Relaxed crystal structures

TbCd3 (P63/mmc), relaxed in r2SCAN:
{"group": "P6_3/mmc", "cell": {"a": 6.595, "c": 4.922}, "sites": [["Tb", "2c", "1/3", "2/3", 0.25], ["Cd", "6h", 0.8388, 0.6776, 0.25]]}
